Relaxed structures from a DFT study of randomly placed Mo atoms on Si sites in Mo3Si (Pm-3n); 3.1 per 100 lattice sites, or 12% of the Si sites

They can include metastable forms, forms that only their symmetry keeps from distorting, and reference structures, such as a clean host or a free molecule. Many lattices were held, and may come from another functional. Learned potentials proposed many of the starting structures, and made any amorphous part.

A periodic cell (150 Mo and 42 Si atoms), relaxed in PBEsol with the lattice free:
192
Lattice="0.0023 -9.7429 -9.7446 -0.001 -9.7439 9.7456 -14.587 0.0011 0.0025" pbc="T T T"
Si -4.852 -9.738 -9.741
Si -0.011 -9.734 -9.735
Si -12.163 -12.181 -7.282
Si -2.426 -12.164 -7.307
Mo -13.371 -9.73 -7.3
Mo -10.951 -9.734 -7.258
Mo -8.5 -9.743 -7.274
Mo -6.082 -9.737 -7.314
Mo -3.646 -9.741 -7.307
Mo -1.213 -9.74 -7.308
Si -12.162 -7.303 -7.3
Si -7.286 -7.309 -7.308
Si -2.431 -7.309 -7.309
Mo -9.725 -12.183 -6.088
Mo -4.862 -12.164 -6.082
Mo 0.002 -12.172 -6.081
Mo -9.724 -7.302 -6.095
Mo -4.857 -7.313 -6.089
Mo -0.002 -7.306 -6.091
Si -9.724 -14.61 -4.868
Si -4.863 -14.609 -4.867
Si 0.001 -14.608 -4.865
Mo -12.169 -13.393 -4.867
Mo -7.279 -13.393 -4.872
Mo -2.432 -13.4 -4.875
Mo -12.163 -10.958 -4.861
Mo -7.29 -10.965 -4.872
Mo -2.425 -10.965 -4.883
Si -9.724 -9.744 -4.854
Si -4.86 -9.74 -4.888
Si -0.002 -9.742 -4.871
Mo -12.164 -8.524 -4.858
Mo -7.291 -8.522 -4.873
Mo -2.425 -8.525 -4.881
Mo -12.168 -6.092 -4.866
Mo -7.276 -6.095 -4.874
Mo -2.43 -6.087 -4.876
Si -9.718 -4.877 -4.877
Si -4.857 -4.876 -4.876
Si -0.002 -4.878 -4.877
Mo -4.858 -12.174 -3.651
Mo -0.003 -12.179 -3.653
Mo -9.718 -7.313 -3.654
Mo -4.856 -7.312 -3.657
Mo -0.009 -7.315 -3.661
Mo -9.724 -12.179 -3.648
Mo -10.956 -14.604 -2.465
Mo -8.488 -14.602 -2.464
Mo -6.081 -9.743 -2.459
Mo -3.638 -9.749 -2.478
Si -2.426 -7.3 -2.46
Mo -10.944 -4.909 -2.472
Mo -8.488 -4.872 -2.472
Si -2.431 -17.052 -2.421
Si -12.168 -17.033 -2.437
Mo -13.379 -14.61 -2.424
Mo -6.078 -14.618 -2.431
Mo -3.644 -14.612 -2.435
Mo -1.217 -14.604 -2.428
Si -12.159 -12.173 -2.433
Si -7.29 -12.176 -2.438
Si -2.428 -12.183 -2.442
Mo -1.219 -9.754 -2.443
Mo -13.377 -9.746 -2.43
Mo -10.948 -9.745 -2.444
Mo -8.493 -9.747 -2.443
Si -12.163 -7.323 -2.434
Si -7.288 -7.306 -2.44
Mo -13.382 -4.9 -2.428
Mo -6.073 -4.866 -2.438
Mo -3.644 -4.86 -2.45
Mo -1.212 -4.863 -2.443
Mo -12.144 -2.437 -2.425
Mo -4.843 -17.053 -1.222
Mo -9.72 -17.038 -1.229
Mo -0.026 -17.043 -1.218
Mo -9.73 -12.156 -1.239
Mo -4.848 -12.199 -1.233
Mo -0.001 -12.179 -1.226
Mo -9.722 -7.34 -1.24
Mo -4.843 -7.281 -1.236
Mo -0.015 -7.314 -1.22
Mo -9.682 -2.442 -1.225
Mo -4.843 -2.434 -1.226
Mo -0.049 -2.434 -1.216
Mo -12.185 -18.252 0.001
Mo -7.267 -18.255 0.002
Mo -2.432 -18.27 0.002
Mo -12.188 -15.844 -0.002
Mo -7.262 -15.846 0.003
Mo -2.433 -15.833 0.004
Mo -9.718 -14.597 0
Si -4.848 -14.63 0.002
Si -0.016 -14.614 0.001
Mo -12.185 -13.388 -0.001
Mo -7.248 -13.381 -0.002
Mo -2.435 -13.391 0.006
Mo -12.147 -10.969 0
Mo -7.327 -10.975 0.001
Mo -2.397 -10.968 0.006
Si -14.563 -9.75 -0.004
Si -9.735 -9.746 0
Mo -4.859 -9.739 0.007
Mo -12.144 -8.523 -0.009
Mo -7.337 -8.514 -0.006
Mo -2.396 -8.531 -0.036
Mo -12.182 -6.096 -0.004
Mo -7.259 -6.105 -0.006
Mo -2.44 -6.085 -0.034
Mo -9.725 -4.889 -0.004
Si -4.853 -4.851 -0.005
Si -0.017 -4.87 0.001
Mo -2.438 -3.656 0.01
Mo -12.19 -3.648 0.045
Mo -7.259 -3.642 0.009
Mo -12.19 -1.221 0.043
Mo -7.26 -1.23 0.009
Mo -2.437 -1.213 0.013
Mo -9.731 -0.004 -0.003
Mo -4.845 -17.051 1.23
Mo -9.727 -17.049 1.239
Mo -0.017 -17.05 1.229
Mo -14.577 -12.187 1.223
Mo -9.732 -12.158 1.237
Mo -4.857 -12.212 1.23
Mo -14.556 -7.305 1.219
Mo -9.734 -7.329 1.238
Mo -4.884 -7.273 1.224
Mo -9.732 -2.441 1.237
Mo -4.852 -2.427 1.232
Mo -0.008 -2.429 1.221
Mo -13.376 -14.622 2.426
Mo -6.08 -14.627 2.431
Mo -3.642 -14.623 2.441
Mo -1.216 -14.619 2.435
Si -12.158 -12.172 2.426
Si -7.292 -12.177 2.438
Si -2.421 -12.199 2.442
Mo -1.205 -9.779 2.436
Mo -13.38 -9.737 2.426
Mo -10.944 -9.735 2.441
Mo -8.5 -9.743 2.445
Si -12.147 -7.311 2.441
Si -7.308 -7.306 2.441
Mo -2.435 -7.317 2.434
Mo -13.381 -4.88 2.442
Mo -6.075 -4.87 2.436
Mo -3.653 -4.834 2.445
Mo -1.21 -4.844 2.44
Si -7.288 -2.436 2.44
Mo -10.954 -14.615 2.465
Mo -8.49 -14.611 2.466
Mo -3.646 -9.78 2.474
Mo -6.083 -9.739 2.463
Mo -10.955 -4.884 2.482
Mo -8.495 -4.875 2.47
Mo -4.862 -12.184 3.65
Mo -14.574 -12.186 3.663
Mo -9.727 -12.184 3.652
Mo -14.561 -7.308 3.667
Mo -9.726 -7.305 3.659
Mo -4.891 -7.312 3.666
Mo -12.166 -13.403 4.848
Mo -12.161 -10.955 4.842
Mo -7.269 -13.398 4.866
Mo -2.434 -13.402 4.862
Mo -7.286 -10.964 4.868
Mo -2.427 -10.957 4.87
Si -9.721 -9.739 4.856
Si -4.863 -9.746 4.894
Si 0 -9.744 4.876
Mo -12.16 -8.533 4.88
Mo -7.296 -8.525 4.882
Mo -2.425 -8.533 4.912
Mo -12.165 -6.091 4.889
Mo -7.287 -6.091 4.882
Mo -2.434 -6.079 4.898
Mo -9.687 -12.185 6.084
Mo -4.855 -12.175 6.084
Mo -0.029 -12.181 6.084
Mo -9.72 -7.291 6.102
Mo -4.853 -7.31 6.09
Mo -0.019 -7.298 6.086
Si -7.267 -12.179 7.308
Si -2.441 -12.176 7.309
Mo -8.5 -9.75 7.276
Mo -3.649 -9.75 7.319
Mo -13.381 -9.713 7.322
Mo -10.943 -9.711 7.276
Mo -6.078 -9.742 7.317
Mo -1.21 -9.75 7.322
Si -7.284 -7.309 7.311

A periodic cell (150 Mo and 42 Si atoms), relaxed in PBEsol with the lattice free:
192
Lattice="4.8709 -9.7399 4.872 14.6051 4.8646 -0.0029 -0.0021 4.8624 14.6032" pbc="T T T"
Mo 9.735 2.418 1.214
Mo 14.595 2.406 1.24
Si 2.433 -2.432 2.444
Si 7.315 -2.428 2.438
Mo 3.647 0 2.433
Mo 6.09 0.005 2.439
Mo 8.52 -0.004 2.438
Mo 10.946 -0.007 2.441
Mo 13.383 -0.006 2.443
Mo 15.825 -0.005 2.443
Si 7.304 2.424 2.432
Mo 1.228 0.002 2.463
Si 12.161 2.429 2.454
Mo 13.38 4.874 2.47
Mo 4.866 -2.436 3.646
Mo 9.744 -2.435 3.651
Mo 14.585 -2.431 3.659
Mo 4.863 2.429 3.653
Mo 9.74 2.427 3.656
Mo 14.602 2.439 3.653
Mo 12.165 -3.663 4.837
Mo 12.16 -1.213 4.847
Mo 7.332 -8.511 4.877
Mo 7.304 -6.092 4.878
Mo 12.17 -6.082 4.884
Si 4.871 -4.854 4.883
Si 9.728 -4.874 4.865
Si 14.592 -4.874 4.871
Mo 2.428 -3.646 4.878
Mo 7.302 -3.647 4.871
Mo 17.017 -3.648 4.864
Mo 2.447 -1.224 4.869
Mo 7.299 -1.214 4.86
Mo 17.045 -1.219 4.87
Si 4.865 -0.01 4.862
Si 9.73 -0.002 4.864
Si 14.609 0.006 4.868
Mo 2.445 1.22 4.87
Mo 7.302 1.214 4.86
Mo 12.169 1.206 4.878
Mo 7.299 3.645 4.863
Mo 12.161 3.639 4.867
Si 9.741 4.859 4.87
Si 14.607 4.863 4.864
Mo 4.87 -7.277 6.1
Mo 9.739 -7.306 6.092
Mo 4.871 -2.437 6.084
Mo 9.705 -2.439 6.073
Mo 14.625 -2.441 6.077
Mo 4.876 2.423 6.079
Mo 9.725 2.434 6.082
Mo 14.611 2.442 6.087
Si 7.308 -7.298 7.312
Mo 3.65 -4.871 7.307
Mo 6.085 -4.87 7.308
Mo 8.527 -4.875 7.3
Mo 10.944 -4.9 7.305
Mo 13.395 -4.908 7.303
Mo 15.819 -4.859 7.301
Si 2.439 -2.441 7.302
Si 7.295 -2.437 7.291
Mo 12.165 -2.443 7.306
Si 17.049 -2.439 7.303
Mo 1.227 0.003 7.269
Mo 3.652 -0.009 7.305
Mo 6.087 -0.002 7.292
Mo 8.526 -0.01 7.286
Mo 10.941 0.023 7.3
Mo 13.392 0.016 7.297
Mo 15.821 -0.016 7.298
Si 2.438 2.42 7.291
Si 7.3 2.428 7.296
Si 12.163 2.436 7.301
Mo 13.374 4.847 7.263
Mo 8.516 4.859 7.306
Mo 10.945 4.861 7.304
Mo 4.872 -7.314 8.517
Mo 4.88 -2.439 8.515
Mo 9.7 -2.441 8.53
Mo 14.637 -2.442 8.529
Mo 4.887 2.43 8.51
Mo 9.723 2.429 8.515
Mo 14.597 2.403 8.508
Mo 14.591 7.316 8.499
Mo 7.306 -6.09 9.739
Si 4.861 -4.88 9.729
Si 9.738 -4.882 9.736
Mo 7.298 -3.673 9.714
Mo 17.034 -3.658 9.745
Mo 2.446 -1.234 9.726
Mo 7.307 -1.212 9.704
Mo 17.043 -1.224 9.736
Si 4.876 -0.002 9.715
Si 9.741 -0.002 9.736
Si 14.607 -0.021 9.737
Mo 2.466 1.221 9.717
Mo 7.307 1.211 9.729
Mo 12.175 1.204 9.731
Mo 17.028 1.207 9.719
Mo 2.443 3.643 9.711
Mo 7.307 3.643 9.736
Mo 12.135 3.633 9.736
Si 4.87 4.861 9.743
Si 9.724 4.863 9.734
Mo 14.601 4.868 9.742
Mo 12.137 6.077 9.703
Mo 12.177 -3.677 9.757
Mo 12.181 -1.217 9.758
Mo 4.841 -2.428 10.942
Mo 9.776 -2.443 10.943
Mo 4.876 2.436 10.949
Mo 9.733 2.421 10.947
Mo 4.868 -7.326 10.951
Mo 14.598 -2.45 10.95
Mo 14.604 2.386 10.957
Mo 14.645 7.329 10.955
Mo 3.643 -0.012 12.13
Mo 6.09 0.034 12.133
Mo 18.258 -0.001 12.147
Mo 6.086 -4.908 12.155
Mo 8.536 -4.905 12.167
Mo 10.952 -4.875 12.172
Mo 7.305 -2.437 12.168
Si 12.183 -2.448 12.18
Si 17.035 -2.442 12.153
Mo 8.529 0.016 12.178
Mo 10.952 -0.005 12.176
Mo 13.392 -0.019 12.178
Mo 15.819 -0.013 12.166
Si 2.457 2.429 12.163
Si 7.313 2.447 12.165
Si 12.163 2.404 12.172
Si 17.025 2.416 12.167
Mo 10.947 4.84 12.164
Mo 13.379 4.811 12.196
Mo 3.652 4.868 12.174
Mo 6.087 4.875 12.169
Mo 8.517 4.866 12.167
Mo 15.836 4.853 12.201
Mo 12.177 7.294 12.171
Mo 4.834 -2.469 13.382
Mo 9.774 -2.448 13.397
Mo 14.601 -2.441 13.393
Mo 9.74 2.437 13.389
Mo 14.603 2.416 13.385
Mo 4.878 2.46 13.376
Mo 14.636 7.244 13.384
Mo 9.699 7.286 13.393
Si 4.871 -4.877 14.591
Mo 7.305 -3.663 14.629
Mo 12.176 -3.671 14.607
Mo 7.338 -1.223 14.638
Mo 12.171 -1.224 14.604
Mo 17.037 -1.226 14.567
Mo 4.87 -0.01 14.601
Si 9.752 -0.007 14.609
Si 14.604 -0.008 14.602
Mo 2.418 1.224 14.618
Mo 7.34 1.218 14.598
Mo 12.165 1.204 14.611
Mo 17.031 1.211 14.609
Mo 2.48 3.635 14.618
Mo 7.302 3.644 14.6
Mo 12.163 3.64 14.607
Mo 17.01 3.628 14.617
Si 14.595 4.84 14.622
Mo 0.001 4.85 14.595
Si 4.88 4.875 14.608
Si 9.731 4.855 14.604
Mo 7.292 6.076 14.614
Mo 12.167 6.075 14.641
Mo 12.136 8.51 14.637
Mo 4.885 -2.473 15.837
Mo 9.742 -2.446 15.821
Mo 14.578 -2.439 15.821
Mo 9.742 2.428 15.823
Mo 14.581 2.418 15.826
Mo 4.888 2.453 15.834
Mo 6.104 -4.883 17.031
Si 12.162 -2.441 17.045
Mo 8.522 -0.001 17.041
Mo 10.951 -0.015 17.034
Mo 13.389 -0.026 17.04
Mo 15.815 0.019 17.043
Mo 18.249 0.026 17.013
Si 12.167 2.419 17.029
Si 17.028 2.438 17.043
Si 7.313 -2.436 17.055
Mo 3.64 -0.001 17.066
Mo 6.098 0.017 17.076
Mo 4.88 -2.391 18.252
Mo 9.743 -2.434 18.258

A periodic cell (150 Mo and 42 Si atoms), relaxed in PBEsol with the lattice free:
192
Lattice="0.0024 -9.7402 -9.7392 0.0023 -9.7378 9.7367 -14.5999 -4.866 -0.0006" pbc="T T T"
Si 0.003 -9.733 -9.731
Mo -9.728 -12.206 -8.516
Mo -4.862 -12.18 -8.518
Mo -13.384 -14.612 -7.312
Mo -10.943 -14.621 -7.303
Mo -8.511 -14.605 -7.308
Si -12.166 -12.181 -7.311
Si -7.291 -12.181 -7.305
Si -2.429 -12.176 -7.306
Mo -3.648 -9.753 -7.305
Mo -6.085 -9.747 -7.308
Mo -1.217 -9.746 -7.31
Mo -9.728 -12.169 -6.089
Mo -4.859 -12.178 -6.092
Mo -0.004 -12.166 -6.091
Mo 0 -7.308 -6.086
Mo -12.169 -18.255 -4.876
Mo -12.162 -15.821 -4.878
Mo -7.306 -15.824 -4.88
Si -9.723 -14.609 -4.878
Si -4.862 -14.611 -4.879
Si -0.003 -14.595 -4.857
Mo -12.157 -13.405 -4.908
Mo -7.295 -13.391 -4.888
Mo -2.429 -13.384 -4.873
Mo -7.281 -10.955 -4.871
Mo -2.433 -10.956 -4.868
Mo -12.162 -10.944 -4.902
Si -9.728 -9.735 -4.865
Si -4.867 -9.744 -4.877
Si 0.003 -9.744 -4.88
Mo -7.29 -8.525 -4.869
Mo -2.438 -8.536 -4.906
Mo -2.436 -6.08 -4.9
Si 0.001 -4.881 -4.881
Mo -9.722 -17.052 -3.656
Mo -14.596 -12.176 -3.668
Mo -9.695 -12.168 -3.673
Mo -4.871 -12.185 -3.659
Mo 0.002 -12.189 -3.656
Mo -9.72 -7.309 -3.653
Mo -4.9 -7.294 -3.667
Mo -4.873 -17.034 -3.648
Mo -10.95 -19.471 -2.459
Mo -8.5 -19.483 -2.462
Mo -10.932 -14.637 -2.453
Mo -6.091 -14.61 -2.47
Mo -3.64 -14.604 -2.47
Mo -12.144 -12.17 -2.454
Mo -13.376 -19.472 -2.417
Si -12.169 -17.044 -2.448
Si -7.3 -17.041 -2.446
Si -2.43 -17.044 -2.437
Mo -13.391 -14.632 -2.448
Mo -8.508 -14.592 -2.441
Mo -1.222 -14.612 -2.422
Si -7.289 -12.163 -2.437
Si -2.428 -12.177 -2.447
Mo -3.662 -9.76 -2.449
Mo -1.207 -9.763 -2.442
Mo -13.395 -9.709 -2.431
Mo -10.932 -9.705 -2.44
Mo -8.515 -9.739 -2.433
Mo -6.08 -9.727 -2.437
Si -12.16 -7.299 -2.425
Si -7.309 -7.303 -2.428
Mo -2.449 -7.305 -2.435
Mo -6.085 -4.876 -2.429
Mo -1.211 -4.854 -2.428
Mo -3.666 -4.839 -2.435
Mo -14.593 -21.928 -1.225
Mo -4.86 -17.068 -1.233
Mo -9.73 -17.025 -1.235
Mo -14.593 -12.177 -1.207
Mo -9.708 -12.164 -1.207
Mo 0.001 -12.173 -1.22
Mo -4.861 -12.148 -1.228
Mo -9.723 -7.295 -1.215
Mo -4.905 -7.298 -1.208
Mo 0.001 -2.413 -1.212
Mo -12.144 -23.13 0.003
Mo -12.189 -20.702 0.001
Mo -7.264 -20.708 -0.002
Mo -9.723 -19.474 0.001
Si -4.85 -19.487 -0.008
Mo -2.444 -18.261 0.001
Mo -12.194 -18.247 -0.004
Mo -7.255 -18.249 -0.003
Mo -12.147 -15.823 -0.013
Mo -7.33 -15.836 -0.006
Mo -2.402 -15.833 -0.002
Si -9.732 -14.6 0
Mo -4.866 -14.613 -0.004
Si 0.004 -14.62 -0.004
Mo -12.155 -13.396 -0.003
Mo -7.307 -13.378 0.002
Mo -2.402 -13.379 -0.011
Mo -2.453 -10.957 -0.013
Mo -12.165 -10.937 0.007
Mo -7.274 -10.946 -0.002
Si -9.724 -9.728 0
Si -4.868 -9.728 0.005
Si -0.004 -9.75 -0.014
Mo -12.169 -8.523 0.001
Mo -7.301 -8.518 0.007
Mo -2.456 -8.532 0.021
Mo -12.155 -6.093 0.007
Mo -7.309 -6.085 0.009
Mo -2.451 -6.068 0.026
Si -9.738 -4.875 -0.003
Si -4.878 -4.863 0.005
Si -0.004 -4.858 0.002
Mo -7.307 -3.652 0
Mo -2.431 -3.656 -0.002
Mo -2.442 -1.227 -0.001
Mo -4.854 -17.066 1.226
Mo 0.005 -17.064 1.216
Mo -9.727 -17.026 1.227
Mo -9.71 -12.165 1.211
Mo -0.007 -12.165 1.226
Mo -4.861 -12.14 1.227
Mo -9.729 -7.295 1.22
Mo -4.871 -7.302 1.217
Mo -0.04 -7.306 1.205
Mo -0.007 -2.421 1.216
Mo -13.378 -19.481 2.41
Si -12.163 -17.056 2.433
Si -2.423 -17.051 2.426
Si -7.291 -17.04 2.441
Mo -13.383 -14.636 2.407
Mo -10.938 -14.638 2.45
Mo -8.505 -14.592 2.436
Mo -1.219 -14.615 2.413
Si -7.292 -12.164 2.436
Si -2.433 -12.171 2.434
Mo -13.393 -9.69 2.429
Mo -10.94 -9.701 2.44
Mo -8.515 -9.739 2.431
Mo -6.084 -9.731 2.44
Mo -1.225 -9.732 2.411
Si -12.165 -7.291 2.434
Si -7.303 -7.304 2.429
Si -2.453 -7.293 2.438
Mo -6.084 -4.87 2.432
Mo -3.657 -4.858 2.44
Mo -1.216 -4.862 2.432
Mo -10.949 -19.48 2.455
Mo -8.497 -19.488 2.459
Mo -6.088 -14.609 2.464
Mo -3.64 -14.603 2.457
Mo -12.174 -12.173 2.453
Mo -3.653 -9.733 2.453
Mo -9.721 -17.059 3.644
Mo -4.857 -17.04 3.648
Mo -4.866 -12.183 3.647
Mo -0.004 -12.213 3.643
Mo -9.695 -12.158 3.665
Mo -9.725 -7.302 3.654
Mo -4.873 -7.288 3.652
Mo -0.037 -7.267 3.657
Mo -12.174 -18.258 4.875
Mo -12.128 -15.832 4.871
Mo -7.305 -15.827 4.867
Mo -14.594 -14.599 4.865
Si -9.714 -14.609 4.874
Si -4.864 -14.601 4.875
Mo -12.127 -13.393 4.905
Mo -7.3 -13.39 4.885
Mo -2.418 -13.389 4.881
Mo -2.464 -10.964 4.874
Mo -12.174 -10.942 4.894
Mo -7.282 -10.95 4.866
Si -9.729 -9.733 4.863
Si -4.876 -9.733 4.873
Mo -7.294 -8.513 4.862
Mo -2.47 -8.516 4.876
Mo -2.43 -6.084 4.873
Mo -9.729 -12.158 6.089
Mo -4.872 -12.176 6.086
Mo 0.004 -12.181 6.091
Mo -14.595 -12.135 6.093
Mo -13.372 -14.607 7.342
Mo -10.946 -14.615 7.302
Mo -8.511 -14.607 7.304
Si -12.161 -12.17 7.318
Si -7.292 -12.18 7.302
Si -2.432 -12.169 7.311
Mo -6.091 -9.739 7.3
Mo -3.646 -9.739 7.295
Mo -1.223 -9.733 7.33
Mo -9.726 -12.202 8.514
Mo -4.868 -12.173 8.52
